Relaxed structures: AlAs0.875Sb0.125/In0.75Ga0.25As on InP(001)

Each layer is strained to the substrate's lattice, and an alloy is one quasirandom cell.

A superlattice of the two layers (Al24As45Ga5In19Sb3), relaxed in r2SCAN:
96
Lattice="8.3226 0 0 0 8.3226 0 0 0 34.9327" pbc="T T T"
Al 0.115 4.167 0.712
Al 4.048 4.167 0.706
Al 0.018 8.315 0.761
Al 4.147 8.313 0.78
Sb 6.238 4.17 2.145
As 6.245 8.313 2.133
As 2.085 4.167 2.184
As 2.08 8.315 2.159
Al 2.091 2.068 3.528
Al 2.082 6.253 3.55
Al 6.234 1.98 3.587
Al 6.243 6.342 3.614
As 0.014 2.063 4.888
As 4.15 2.062 4.937
As 0.015 6.258 4.941
As 4.149 6.26 4.949
Al 0.014 0.026 6.275
Al 4.15 0.002 6.316
Al 0 4.135 6.253
Al 4.165 4.159 6.293
As 2.062 0.021 7.635
As 6.264 0.02 7.642
As 2.061 4.14 7.638
As 6.266 4.141 7.643
Al 1.984 6.259 8.945
Al 2.071 2.061 9.026
Al 6.255 2.077 9.049
Al 6.349 6.244 8.971
As 0.017 2.056 10.416
As 4.146 2.054 10.396
As 0.021 6.27 10.424
Sb 4.152 6.257 10.415
Al 0.097 4.156 11.734
Al 4.056 4.047 11.822
Al 0.009 0.013 11.853
Al 4.157 0.102 11.909
As 2.051 4.138 13.233
Sb 6.264 4.142 13.23
As 2.079 0.023 13.261
As 6.246 0.029 13.262
Al 2.062 2.091 14.642
Al 2.09 6.233 14.594
Al 6.257 2.002 14.737
Al 6.229 6.329 14.681
As 0.025 2.058 16.023
As 4.135 2.158 16.022
As 4.137 6.168 16.002
As 0.022 6.266 15.952
In 0.004 4.184 17.546
Ga 4.155 4.169 17.475
In 4.123 8.317 17.514
In 0.04 8.301 17.595
As 2.208 4.185 18.99
As 6.113 4.174 18.964
As 2.116 8.302 19.149
As 6.21 8.314 19.063
In 2.152 2.123 20.607
In 6.171 2.106 20.576
In 6.17 6.22 20.603
In 2.161 6.201 20.679
As 8.313 2.099 22.051
As 8.297 6.229 22.106
As 4.172 2.088 22.275
As 4.201 6.237 22.336
In 8.294 0.026 23.637
In 8.293 4.14 23.646
Ga 4.18 0.027 23.668
Ga 4.184 4.137 23.667
As 2.18 0.003 25.075
As 6.143 4.065 25.145
As 2.173 4.158 25.052
As 6.132 0.1 25.168
In 2.132 2.095 26.636
Ga 6.174 2.103 26.625
In 2.149 6.226 26.632
In 6.182 6.227 26.624
As 8.211 2.087 28.005
As 8.322 6.24 28.098
As 4.259 2.176 28.182
As 4.172 6.142 28.281
In 8.276 0.027 29.617
In 8.301 4.137 29.636
In 4.202 0.023 29.684
Ga 4.188 4.135 29.692
As 2.059 0.022 31.145
As 2.166 4.131 31.107
As 6.162 4.154 31.165
As 6.261 0.002 31.267
In 2.091 2.072 32.727
In 2.092 6.245 32.674
In 6.235 2.107 32.797
In 6.233 6.211 32.786
As 0.033 2.078 34.342
As 0.043 6.242 34.316
As 4.119 6.257 34.331
As 4.132 2.061 34.357
